Relaxed structures from a DFT study of an O vacancy in amorphous In-Ga oxide (In:Ga = 2:1)

They can include metastable forms and reference structures, such as a clean host or a free molecule. Learned potentials proposed many of the starting structures, and made any amorphous part.

A periodic cell (Ga24In48O107, charge +2), relaxed in r2SCAN:
179
Lattice="13.2524 0 0 0 13.2524 0 0 0 13.2524" pbc="T T T"
O 9.888 6.649 0.111
O 13.22 0.828 0.152
O 4.996 8.448 0.175
O 6.461 10.991 0.198
O 10.557 2.091 0.498
Ga 12.309 2.618 0.595
Ga 0.625 5.181 0.648
O 12.048 4.544 0.679
O 11.643 11.465 0.65
In 4.134 0.09 0.826
O 1.789 3.793 0.946
Ga 10.245 4.884 0.882
O 9.296 9.524 0.911
O 1.034 10.236 0.868
O 7.283 6.814 1.046
O 3.374 11.465 1.113
O 4.355 5.863 1.271
O 8.401 12.668 1.334
Ga 12.405 12.953 1.348
O 2.82 1.55 1.516
In 3.774 3.763 1.599
O 7.517 2.317 1.741
In 0.928 8.273 1.836
In 9.157 7.652 1.895
In 9.94 11.261 1.872
O 2.957 8.76 2.026
In 9.343 1.289 2.084
O 0.826 6.222 2.121
Ga 5.757 6.742 2.134
Ga 1.774 11.347 2.113
In 6.631 11.563 2.22
O 12.899 2.334 2.326
O 9.655 5.393 2.538
O 5.399 13.239 2.508
O 11.238 7.779 2.65
O 0.524 12.676 2.623
O 11.011 13.209 2.583
In 1.411 1.504 3.124
O 5.594 8.253 3.142
In 6.39 1.78 3.432
O 4.618 3.106 3.392
Ga 4.055 9.343 3.35
O 8.123 10.638 3.36
O 6.088 5.459 3.457
O 0.32 9.405 3.628
O 10.183 2.605 3.661
O 10.942 10.759 3.716
O 2.651 10.982 3.65
O 8.403 7.455 3.813
Ga 11.774 9.12 3.801
O 5.328 10.74 3.764
Ga 11.967 2.822 3.853
In 1.225 5.136 3.952
In 8.034 5.202 4.041
In 11.087 6.144 4.026
O 8.377 0.594 4.074
O 12.427 4.569 4.191
In 4.126 12.433 4.249
O 1.855 3.19 4.333
O 3.283 5.758 4.327
In 12.148 12.537 4.344
In 7.14 8.956 4.406
O 2.583 0.543 4.537
Ga 4.769 4.678 4.476
O 7.538 3.21 4.64
O 12.731 1.354 4.801
In 9.001 11.834 4.828
O 5.375 0.766 5.001
Ga 8.989 2.156 5.016
O 0.744 6.895 5.033
O 3.468 8.91 5.14
O 11.297 8.046 5.327
In 1.585 10.243 5.296
In 3.49 2.175 5.412
O 9.687 5.346 5.353
In 2.695 7.078 5.846
O 0.097 11.625 5.806
O 10.65 12.492 5.867
O 4.6 3.806 6.095
O 8.961 10.016 6.082
O 7.074 6.137 6.202
O 3.218 11.563 6.217
O 6.424 9.367 6.278
O 8.032 12.418 6.628
O 9.729 1.899 6.687
In 12.983 7.663 6.706
Ga 10.206 8.849 6.659
In 4.508 9.968 6.7
In 6.18 0.253 6.812
In 12.975 1.528 6.839
Ga 8.817 6.05 6.78
O 1.451 8.849 7.007
Ga 7.514 10.632 7.248
Ga 9.857 0.124 7.313
O 4.196 1.224 7.337
O 1.515 5.617 7.278
O 12.212 3.376 7.365
O 4.072 6.671 7.442
O 1.617 1.533 7.618
Ga 5.907 6.345 7.577
O 9.225 7.629 7.627
O 11.786 9.283 7.602
O 5.718 11.598 7.573
In 12.525 11.59 7.717
In 2.761 12.937 7.741
O 6.935 1.845 7.817
Ga 13.223 4.814 7.904
O 12.056 6.224 7.895
O 11.753 0.315 7.979
In 5.17 3.026 8.02
O 9.298 4.928 8.19
In 10.363 3.087 8.347
O 6.081 4.802 8.589
Ga 2.811 5.761 8.569
O 1.242 11.557 8.622
O 3.937 9.605 8.685
O 9.117 0.023 8.995
O 6.286 7.515 8.968
O 7.567 10.193 9.023
O 3.478 4.128 9.079
In 1.838 9.511 9.082
O 11.219 11.078 9.26
In 1.905 2.611 9.461
O 0.639 4.269 9.545
In 10.609 6.085 9.467
In 8.149 8.272 9.597
Ga 11.59 9.32 9.577
In 5.498 11.127 9.614
In 7.488 1.174 9.74
In 7.721 4.536 9.726
O 2.456 7.271 9.686
O 3.681 12.606 9.656
O 8.853 2.796 9.793
In 4.529 7.942 9.994
O 10.292 8.105 9.992
O 5.59 2.385 10.138
O 0.06 8.87 10.077
O 11.118 3.979 10.303
O 1.008 0.964 10.409
In 10.326 12.439 10.446
O 8.589 6.269 10.521
O 6.357 12.791 10.566
In 1.837 12.228 10.78
O 12.172 6.299 10.91
In 4.532 0.806 11.03
O 11.082 0.984 11.063
In 4.637 4.134 11.144
Ga 12.835 4.461 11.095
O 5.205 9.656 11.058
O 3.069 2.653 11.219
In 0.982 7.341 11.345
O 2.167 10.212 11.301
O 4.563 6.259 11.374
O 13.041 12.085 11.414
Ga 12.813 0.743 11.514
O 6.765 4.409 11.634
In 9.907 2.612 11.72
O 7.889 8.766 11.801
O 11.014 9.662 11.773
O 9.015 11.632 11.816
O 8.12 1.412 11.92
O 13.103 2.849 12.098
O 0.951 5.388 12.12
In 11.235 7.615 12.206
O 2.917 0.154 12.293
Ga 9.261 9.919 12.365
In 7.913 5.996 12.504
Ga 6.278 9.395 12.544
In 12.879 10.368 12.57
In 7.405 12.741 12.575
In 1.901 2.056 12.847
O 2.436 7.729 12.8
O 5.695 0.742 12.891
O 9.034 4.166 12.955
Ga 4.032 6.876 13.036
In 6.829 2.698 13.074
O 13.037 8.195 13.06
O 4.846 3.36 13.168
In 3.115 9.714 13.198

A periodic cell (Ga24In48O107, charge +2), relaxed in HSE06:
179
Lattice="13.2524 0 0 0 13.2524 0 0 0 13.2524" pbc="T T T"
O 9.892 6.646 0.129
O 4.975 8.478 0.123
O 13.198 0.824 0.159
O 6.466 11 0.185
O 10.553 2.076 0.49
Ga 12.297 2.618 0.599
O 12.042 4.539 0.737
Ga 0.62 5.166 0.662
O 11.614 11.495 0.664
In 4.134 0.088 0.816
O 1.804 3.79 0.918
Ga 10.241 4.881 0.899
O 9.284 9.529 0.939
O 1.019 10.218 0.89
O 7.282 6.811 1.026
O 3.334 11.48 1.097
O 4.371 5.866 1.251
O 8.409 12.661 1.328
Ga 12.391 12.97 1.376
O 2.809 1.544 1.472
In 3.778 3.762 1.556
O 7.521 2.297 1.719
In 9.149 7.648 1.897
In 0.948 8.257 1.855
In 9.934 11.261 1.891
O 2.956 8.77 2.025
In 9.344 1.287 2.079
O 0.838 6.212 2.132
Ga 5.768 6.734 2.128
Ga 1.76 11.345 2.118
In 6.628 11.577 2.196
O 12.9 2.312 2.327
O 9.637 5.392 2.549
O 5.398 13.241 2.487
O 0.513 12.673 2.63
O 11 13.212 2.602
O 11.211 7.765 2.684
In 1.429 1.518 3.087
O 5.58 8.254 3.121
O 4.628 3.123 3.35
In 6.401 1.786 3.414
Ga 4.044 9.34 3.354
O 8.095 10.665 3.368
O 6.087 5.476 3.468
O 0.322 9.362 3.64
O 10.2 2.592 3.657
O 5.304 10.748 3.712
O 10.956 10.753 3.703
O 2.63 10.978 3.658
O 8.364 7.472 3.793
Ga 11.773 9.113 3.813
Ga 11.982 2.81 3.857
In 1.225 5.138 3.97
In 11.083 6.128 4.022
O 8.352 0.623 4.054
In 8.023 5.223 4.057
O 12.427 4.565 4.186
In 4.119 12.428 4.223
O 1.874 3.192 4.299
O 3.272 5.763 4.35
In 7.111 8.972 4.367
In 12.136 12.544 4.359
O 2.607 0.558 4.477
Ga 4.756 4.684 4.456
O 7.55 3.224 4.607
O 12.738 1.36 4.827
In 8.956 11.863 4.819
O 5.377 0.757 4.97
Ga 8.992 2.167 4.998
O 0.752 6.869 5.078
O 3.468 8.913 5.15
In 3.527 2.171 5.348
In 1.574 10.246 5.302
O 9.677 5.385 5.352
O 11.307 8.059 5.35
O 0.054 11.588 5.818
O 10.589 12.583 5.784
In 2.696 7.083 5.862
O 4.618 3.785 6.06
O 8.995 10.064 6.104
O 7.079 6.143 6.215
O 6.42 9.434 6.222
O 3.209 11.577 6.212
O 7.99 12.43 6.6
O 9.708 1.94 6.69
In 12.979 7.668 6.722
Ga 10.216 8.875 6.67
In 4.505 9.99 6.694
In 6.15 0.255 6.791
Ga 8.819 6.083 6.785
In 12.973 1.538 6.855
O 1.439 8.856 7.01
Ga 7.52 10.648 7.225
Ga 9.869 0.159 7.28
O 4.16 1.24 7.286
O 1.514 5.609 7.313
O 12.214 3.376 7.393
O 4.075 6.644 7.438
Ga 5.907 6.325 7.585
O 9.221 7.659 7.621
O 11.791 9.301 7.627
O 5.699 11.614 7.575
O 1.567 1.476 7.716
O 6.882 1.827 7.817
In 12.578 11.581 7.765
In 2.776 12.938 7.752
O 11.752 0.276 7.929
Ga 13.224 4.819 7.936
O 12.063 6.232 7.918
In 5.141 3.025 8.009
O 9.302 4.965 8.2
In 10.348 3.133 8.335
O 6.094 4.775 8.578
Ga 2.822 5.753 8.581
O 1.275 11.546 8.643
O 3.946 9.585 8.658
O 9.1 0.033 8.948
O 6.296 7.495 8.969
O 7.574 10.195 8.992
O 3.471 4.111 9.082
In 1.866 9.501 9.092
O 11.312 11.092 9.343
In 1.883 2.596 9.504
In 10.601 6.112 9.477
O 0.625 4.246 9.569
In 8.145 8.288 9.6
Ga 11.617 9.309 9.591
In 5.524 11.142 9.6
In 7.478 1.192 9.719
In 7.722 4.548 9.731
O 2.483 7.263 9.699
O 3.7 12.627 9.652
O 8.846 2.804 9.774
In 4.546 7.945 9.986
O 10.286 8.129 9.979
O 5.578 2.385 10.135
O 0.089 8.844 10.08
O 11.106 3.961 10.309
In 10.244 12.425 10.401
O 1.023 0.961 10.522
O 8.586 6.276 10.529
O 6.375 12.803 10.552
In 1.896 12.203 10.812
O 12.135 6.29 10.919
In 4.554 0.809 11.031
O 5.276 9.647 10.993
O 11.079 0.91 11.082
In 4.646 4.127 11.146
Ga 12.816 4.458 11.108
O 3.071 2.665 11.229
O 2.291 10.191 11.265
O 4.561 6.249 11.366
In 0.998 7.349 11.359
Ga 12.798 0.633 11.546
O 13.149 12.02 11.489
O 6.782 4.401 11.631
In 9.925 2.587 11.704
O 7.894 8.776 11.801
O 11.005 9.618 11.825
O 9.003 11.611 11.806
O 8.127 1.411 11.897
O 13.089 2.876 12.133
O 0.903 5.418 12.136
In 11.254 7.589 12.239
O 2.962 0.155 12.281
Ga 9.257 9.908 12.39
In 7.933 5.968 12.509
Ga 6.28 9.412 12.52
In 12.824 10.354 12.646
In 7.415 12.744 12.566
In 1.874 2.036 12.812
O 2.435 7.72 12.815
O 5.708 0.73 12.888
O 9.066 4.16 12.944
Ga 4.041 6.884 13.022
In 6.84 2.68 13.06
O 13.042 8.191 13.076
O 4.878 3.365 13.158
In 3.096 9.708 13.21

A periodic cell (Ga24In48O107, charge +2), relaxed in r2SCAN:
179
Lattice="13.2524 0 0 0 13.2524 0 0 0 13.2524" pbc="T T T"
O 6.562 10.822 0.218
O 0.074 0.936 0.358
O 10.581 1.941 0.503
Ga 0.486 5.232 0.536
Ga 12.3 2.592 0.576
O 11.952 4.548 0.627
Ga 10.155 4.945 0.574
O 11.617 11.543 0.558
O 1.829 3.951 0.658
In 3.927 0.123 0.852
O 4.594 9.051 0.909
O 9.512 9.504 0.875
O 7.237 6.952 1.083
Ga 3.477 7.522 1.099
O 2.877 11.602 1.1
O 8.311 12.762 1.26
Ga 12.365 13.023 1.303
O 4.371 5.962 1.448
O 2.732 1.693 1.466
In 3.722 3.824 1.466
O 0.655 9.812 1.513
In 9.131 7.657 1.744
In 9.839 11.335 1.825
O 7.562 2.55 1.909
In 9.312 1.234 2.053
O 0.906 6.12 2.085
In 6.524 11.383 2.235
O 9.607 5.393 2.289
Ga 5.918 6.576 2.308
Ga 1.509 11.23 2.282
O 12.91 2.591 2.379
O 5.301 13.135 2.414
O 10.984 13.208 2.549
O 2.794 8.207 2.693
O 0.385 12.674 2.741
O 11.61 7.825 2.809
In 0.64 8.078 2.824
In 1.356 1.51 3.07
O 4.614 3.054 3.173
O 8.191 10.657 3.169
In 6.179 1.606 3.416
In 8.225 4.275 3.444
O 6.344 5.231 3.506
O 5.702 7.99 3.474
O 9.983 2.717 3.625
Ga 4.164 9.126 3.558
O 5.187 10.653 3.681
O 2.517 10.9 3.742
Ga 11.812 2.984 3.811
O 8.951 7.652 3.763
O 10.864 10.874 3.773
In 1.112 5.019 3.916
In 10.753 6.247 4.043
O 8.663 0.35 4.057
Ga 11.447 9.174 4.075
O 12.233 4.725 4.204
In 4.054 12.347 4.233
O 3.295 5.487 4.344
Ga 4.853 4.478 4.372
O 0.012 9.451 4.434
In 12.089 12.582 4.382
O 2.655 0.624 4.454
O 1.533 3.09 4.568
O 7.407 2.799 4.718
O 12.35 1.421 4.771
In 7.332 8.377 4.792
In 9.018 11.64 4.797
O 5.634 0.264 4.938
O 0.85 6.913 4.869
Ga 8.96 1.887 5.026
O 9.368 5.091 5.115
O 3.515 8.848 5.334
O 11.064 8.025 5.514
In 1.565 10.452 5.508
In 3.107 2.215 5.745
In 2.792 6.931 5.778
O 8.843 9.792 5.835
O 4.749 3.481 5.9
O 0.231 12.099 5.947
O 7.026 6.612 6.156
O 6.379 9.414 6.312
O 3.312 11.543 6.311
O 10.706 12.267 6.251
In 12.946 7.881 6.463
Ga 8.656 5.859 6.576
O 8.004 12.309 6.585
O 9.73 1.719 6.678
In 12.964 1.673 6.679
In 6.06 0.054 6.891
In 4.5 9.865 6.898
O 1.359 8.977 7.007
Ga 10.012 8.972 6.989
O 12.256 3.542 7.22
Ga 7.538 10.55 7.245
O 4.204 1.055 7.319
O 1.697 5.73 7.321
Ga 9.517 13.229 7.323
O 1.639 1.556 7.386
O 4.151 6.673 7.396
O 9.276 7.36 7.564
O 12.252 6.374 7.742
Ga 5.963 6.562 7.658
O 11.679 9.53 7.659
In 12.365 11.739 7.674
In 2.639 12.91 7.737
O 6.966 1.644 7.814
Ga 0.107 4.924 7.812
In 5.353 3.003 7.883
O 5.906 11.423 7.925
O 9.307 4.789 8.014
O 11.953 0.658 8.238
In 10.379 3 8.222
O 3.413 3.714 8.335
O 6.368 4.845 8.276
Ga 3.122 5.549 8.534
O 8.761 9.948 8.482
O 1.181 11.593 8.724
In 10.552 6.256 8.95
O 3.841 9.763 8.857
O 6.199 7.852 8.984
In 1.699 9.477 8.996
O 9.081 13.215 9.078
In 1.988 2.602 9.312
O 0.711 4.261 9.453
In 8.18 8.293 9.592
O 11.72 11.337 9.607
Ga 11.638 9.492 9.676
O 3.479 12.778 9.724
In 7.447 1.183 9.804
O 8.882 2.788 9.809
In 7.774 4.539 9.75
In 5.012 11.279 9.835
O 2.443 7.718 9.869
O 10.418 8.119 9.887
Ga 12.299 1.281 10.013
O 11.522 2.982 10.035
O 0.012 8.76 10.036
O 5.635 2.485 10.104
O 4.035 5.739 10.138
O 0.843 1.025 10.212
In 4.479 7.869 10.295
O 8.553 6.351 10.355
In 10.154 12.213 10.533
O 6.218 12.819 10.589
O 11.476 5.632 10.715
In 1.615 12.417 10.794
Ga 12.816 4.362 10.951
In 4.491 0.961 11.092
O 3.051 2.7 11.133
O 11.138 0.601 11.241
In 4.68 4.147 11.22
In 1.091 7.465 11.422
O 4.591 10.02 11.485
O 6.74 4.65 11.607
In 9.955 2.325 11.718
O 7.899 8.783 11.695
O 10.978 9.725 11.695
In 11.112 7.404 11.809
O 8.792 11.559 11.834
O 1.259 10.687 11.868
O 8.016 1.385 11.954
O 0.671 5.548 11.981
O 5.632 7.546 12.008
O 13.098 2.937 12.112
O 2.783 0.24 12.242
In 7.511 6.557 12.258
Ga 9.215 9.867 12.364
In 7.217 12.713 12.627
In 1.715 2.081 12.748
O 9.037 3.956 12.78
O 12.803 7.933 12.839
Ga 5.866 9.246 12.763
O 5.535 0.718 12.941
O 2.495 7.995 12.879
In 12.736 10.012 12.982
In 2.981 10.05 12.986
In 7.049 2.952 13.102
O 9.711 6.684 13.148
O 4.998 3.422 13.167

A periodic cell (Ga24In48O107, charge +2), relaxed in HSE06:
179
Lattice="13.2524 0 0 0 13.2524 0 0 0 13.2524" pbc="T T T"
O 6.583 10.814 0.233
O 0.057 0.94 0.357
O 10.57 1.947 0.501
Ga 12.291 2.588 0.581
O 11.953 4.542 0.642
Ga 10.159 4.952 0.574
Ga 0.494 5.219 0.55
O 11.614 11.542 0.588
O 1.85 3.951 0.657
In 3.9 0.1 0.852
O 4.545 9.069 0.918
O 9.505 9.513 0.873
O 7.229 6.93 1.061
Ga 3.454 7.532 1.126
O 2.841 11.6 1.108
O 8.325 12.775 1.242
Ga 12.366 13.027 1.317
In 3.748 3.822 1.428
O 4.366 5.975 1.446
O 2.735 1.689 1.453
O 0.628 9.81 1.546
In 9.095 7.666 1.72
In 9.833 11.343 1.828
O 7.568 2.551 1.901
In 9.312 1.234 2.054
O 0.902 6.111 2.102
In 6.522 11.398 2.239
O 9.592 5.389 2.283
Ga 5.92 6.567 2.303
Ga 1.491 11.226 2.305
O 12.909 2.569 2.386
O 5.296 13.137 2.404
O 10.983 13.214 2.555
O 2.793 8.202 2.729
O 11.638 7.822 2.831
In 0.643 8.071 2.839
O 0.38 12.685 2.751
In 1.374 1.523 3.056
O 4.629 3.065 3.134
O 8.197 10.711 3.158
In 6.168 1.606 3.403
In 8.224 4.273 3.447
O 6.341 5.225 3.506
O 5.725 7.988 3.466
O 9.988 2.719 3.626
Ga 4.18 9.108 3.579
O 8.948 7.672 3.731
O 5.163 10.658 3.652
Ga 11.817 2.98 3.815
O 2.495 10.916 3.769
O 10.876 10.878 3.782
In 1.11 5.019 3.931
In 10.755 6.249 4.01
O 8.696 0.344 4.066
Ga 11.458 9.177 4.08
O 12.233 4.725 4.191
In 4.048 12.345 4.228
O 2.674 0.636 4.427
Ga 4.842 4.461 4.361
O 3.296 5.478 4.357
In 12.078 12.605 4.385
O 0.023 9.42 4.461
O 1.545 3.091 4.554
O 7.413 2.783 4.692
O 12.333 1.432 4.807
In 7.341 8.345 4.805
In 9.03 11.637 4.801
O 5.644 0.243 4.917
O 0.869 6.895 4.899
Ga 8.97 1.885 5.019
O 9.372 5.117 5.092
O 3.544 8.824 5.353
O 11.068 8.027 5.512
In 1.549 10.461 5.524
In 3.09 2.196 5.751
In 2.806 6.917 5.784
O 8.844 9.785 5.822
O 4.734 3.453 5.886
O 0.201 12.081 5.945
O 7.065 6.605 6.174
O 6.377 9.42 6.289
O 3.299 11.539 6.32
O 10.693 12.284 6.258
In 12.949 7.892 6.45
Ga 8.702 5.862 6.578
O 7.998 12.298 6.576
O 9.702 1.733 6.693
In 12.959 1.685 6.701
In 6.051 0.034 6.869
In 4.507 9.88 6.889
O 1.356 8.985 7.013
Ga 10.018 8.979 6.984
O 12.263 3.544 7.249
Ga 7.535 10.542 7.228
O 4.197 1.025 7.287
O 1.729 5.69 7.335
Ga 9.492 13.238 7.319
O 1.634 1.545 7.391
O 4.177 6.619 7.38
O 9.313 7.357 7.564
O 12.29 6.385 7.744
Ga 5.985 6.526 7.657
O 11.68 9.54 7.652
In 12.345 11.744 7.668
In 2.64 12.904 7.749
O 6.94 1.606 7.817
Ga 0.123 4.925 7.83
In 5.361 2.971 7.863
O 5.904 11.42 7.917
O 9.345 4.798 8.017
O 11.956 0.663 8.239
In 10.377 2.999 8.235
O 3.429 3.65 8.346
O 6.376 4.807 8.279
Ga 3.171 5.476 8.499
O 8.749 9.925 8.457
O 1.192 11.591 8.734
O 3.871 9.759 8.845
In 10.592 6.266 8.941
O 6.222 7.804 8.984
In 1.719 9.481 8.993
O 9.07 13.22 9.075
In 1.979 2.588 9.334
O 0.707 4.238 9.465
In 8.207 8.28 9.574
O 11.689 11.342 9.582
Ga 11.659 9.499 9.678
O 3.474 12.784 9.729
In 7.434 1.182 9.805
O 8.862 2.789 9.804
In 7.789 4.549 9.751
In 5.003 11.292 9.831
O 10.449 8.119 9.881
Ga 12.284 1.28 10.015
O 11.502 2.975 10.05
O 2.472 7.801 9.964
O 0.034 8.775 10.027
O 5.623 2.465 10.103
O 4.026 5.721 10.124
O 0.826 1.019 10.207
O 8.569 6.348 10.342
In 4.5 7.848 10.264
In 10.137 12.214 10.519
O 6.221 12.819 10.576
O 11.496 5.646 10.708
In 1.609 12.423 10.798
Ga 12.825 4.374 10.968
In 4.485 0.95 11.104
O 3.053 2.694 11.141
O 11.111 0.598 11.228
In 4.697 4.124 11.193
In 1.081 7.487 11.447
O 4.543 10.105 11.516
O 6.739 4.694 11.593
In 9.938 2.31 11.718
O 7.984 8.75 11.651
O 10.985 9.747 11.687
In 11.095 7.411 11.8
O 8.783 11.563 11.821
O 1.218 10.727 11.899
O 7.985 1.408 11.96
O 0.663 5.571 12.001
O 5.646 7.632 11.978
O 13.108 2.952 12.127
O 2.756 0.249 12.239
In 7.504 6.61 12.227
Ga 9.225 9.877 12.358
In 7.215 12.717 12.626
In 1.709 2.079 12.755
O 9.055 3.956 12.77
O 12.774 7.959 12.818
Ga 5.779 9.307 12.781
O 5.492 0.636 12.928
O 2.437 8.015 12.942
In 12.717 10.02 13.002
In 2.925 10.058 12.99
In 7.089 3.008 13.103
O 5.037 3.42 13.145
O 9.721 6.687 13.152

A periodic cell (Ga24In48O107), relaxed in r2SCAN:
179
Lattice="13.2524 0 0 0 13.2524 0 0 0 13.2524" pbc="T T T"
O 9.896 6.747 0.09
O 13.132 0.864 0.19
O 6.614 10.924 0.174
O 10.488 2.122 0.54
O 1.905 4.1 0.531
O 11.973 4.52 0.611
Ga 0.47 5.252 0.553
Ga 12.243 2.603 0.662
Ga 10.172 4.991 0.73
O 11.689 11.34 0.679
In 4.057 0.243 0.83
O 4.837 9.044 0.833
O 9.454 9.579 0.846
Ga 3.755 7.519 0.966
O 1.053 10.086 0.989
O 3.214 11.637 1.033
O 7.408 6.9 1.217
O 8.384 12.761 1.263
Ga 12.421 12.861 1.307
O 2.7 1.734 1.473
O 4.539 5.952 1.467
In 3.724 3.933 1.566
O 7.558 2.533 1.932
In 9.278 7.786 1.871
In 9.89 11.294 1.918
In 9.327 1.208 2.111
O 0.844 6.197 2.058
In 0.675 8.283 2.074
Ga 1.738 11.339 2.115
In 6.626 11.436 2.217
O 12.945 2.55 2.367
Ga 6.059 6.563 2.405
O 2.876 8.266 2.443
O 5.381 13.204 2.402
O 9.689 5.295 2.451
O 11.065 13.193 2.532
O 0.53 12.713 2.612
O 11.424 7.794 2.685
In 1.382 1.52 3.158
O 4.62 3.107 3.22
O 8.269 10.722 3.256
In 6.189 1.646 3.448
Ga 4.244 9.122 3.441
In 8.267 4.209 3.511
O 6.398 5.174 3.561
O 5.745 7.941 3.568
O 5.242 10.67 3.594
O 2.605 10.924 3.621
O 10.066 2.632 3.683
O 0.242 9.419 3.819
O 10.951 10.759 3.803
Ga 11.883 2.948 3.867
O 8.887 7.564 3.868
In 1.109 5.151 3.963
Ga 11.691 9.086 3.991
O 8.693 0.326 4.073
O 12.256 4.704 4.237
In 10.72 6.23 4.16
In 4.093 12.341 4.228
In 12.127 12.541 4.345
O 3.337 5.58 4.361
O 2.706 0.65 4.475
O 1.633 3.201 4.472
Ga 4.87 4.525 4.461
O 12.576 1.412 4.779
O 7.455 2.741 4.777
O 5.635 0.292 4.918
In 9.072 11.606 4.948
Ga 9.016 1.821 5.097
O 0.847 6.879 5.056
In 7.322 8.049 5.094
O 9.38 4.952 5.22
O 3.568 8.872 5.216
In 1.604 10.242 5.305
O 11.301 7.939 5.457
In 3.039 2.248 5.796
In 2.784 7.016 5.819
O 0.211 11.779 5.778
O 4.716 3.486 5.946
O 10.752 12.412 6.006
O 6.718 6.176 6.177
O 3.239 11.508 6.175
O 6.503 9.475 6.311
O 9.132 10.122 6.488
Ga 8.53 5.74 6.601
O 9.817 1.828 6.746
O 8.112 12.466 6.718
In 6.188 0.224 6.83
In 12.796 1.487 6.83
O 8.79 7.525 6.774
In 13.051 7.616 6.755
In 4.562 9.951 6.772
O 1.484 8.867 6.945
Ga 10.181 8.706 6.973
O 4.181 1.096 7.316
Ga 9.843 0.042 7.431
O 1.556 1.44 7.378
Ga 7.536 10.699 7.38
O 12.206 3.386 7.468
O 1.417 5.843 7.524
O 3.977 6.577 7.462
O 11.933 9.326 7.538
In 12.404 11.533 7.568
O 5.718 11.625 7.637
Ga 5.773 6.391 7.732
In 2.746 12.819 7.7
O 6.957 1.81 7.843
In 5.194 2.971 7.966
Ga 13.191 4.861 8.005
O 11.983 6.241 7.985
O 11.751 0.292 8.106
O 9.232 5.028 8.193
In 10.297 3.183 8.336
O 3.211 3.75 8.298
O 6.131 4.756 8.513
O 1.167 11.552 8.601
Ga 2.897 5.596 8.675
O 3.913 9.759 8.737
O 9.984 8.346 8.997
In 1.792 9.5 8.961
O 9.139 0.057 9.132
O 6.083 7.591 9.081
O 7.377 10.259 9.163
O 11.123 11.103 9.165
In 1.897 2.5 9.285
O 0.677 4.205 9.587
In 10.539 6.264 9.58
Ga 11.487 9.363 9.566
In 7.92 8.362 9.728
In 5.367 11.087 9.687
O 3.551 12.632 9.689
In 7.486 1.182 9.779
O 8.839 2.878 9.82
In 7.687 4.615 9.792
O 2.42 7.664 9.797
O 13.206 8.829 10.018
O 5.578 2.387 10.123
O 0.879 1.006 10.312
O 3.837 5.673 10.29
O 11.114 4.165 10.365
O 8.503 6.413 10.51
In 4.452 7.754 10.488
In 10.515 12.504 10.487
O 6.293 12.792 10.577
In 1.641 12.304 10.679
In 4.509 0.799 11.012
O 11.067 1.183 11.033
Ga 12.825 4.302 11.045
O 3.043 2.675 11.059
In 4.653 4.066 11.212
In 1.144 7.632 11.433
O 4.829 9.858 11.382
O 12.774 12.191 11.393
Ga 12.763 0.864 11.548
O 10.975 9.486 11.526
O 1.715 10.359 11.473
O 6.687 4.506 11.66
In 9.815 2.664 11.771
O 7.908 8.914 11.809
O 9.168 11.734 11.861
O 8.054 1.464 11.957
O 0.286 5.746 11.996
In 11.374 7.358 12.007
O 13.158 2.851 12.148
O 5.809 7.408 12.077
O 2.824 0.245 12.257
Ga 9.324 9.974 12.316
In 7.606 6.318 12.47
In 12.895 10.328 12.521
In 7.395 12.706 12.554
O 2.801 7.879 12.689
Ga 6.143 9.223 12.68
In 1.93 2.173 12.764
O 5.666 0.785 12.891
O 8.906 4.228 12.902
In 3.214 10.048 12.926
O 13.026 8.202 13.027
In 6.854 2.768 13.157
O 4.833 3.356 13.203
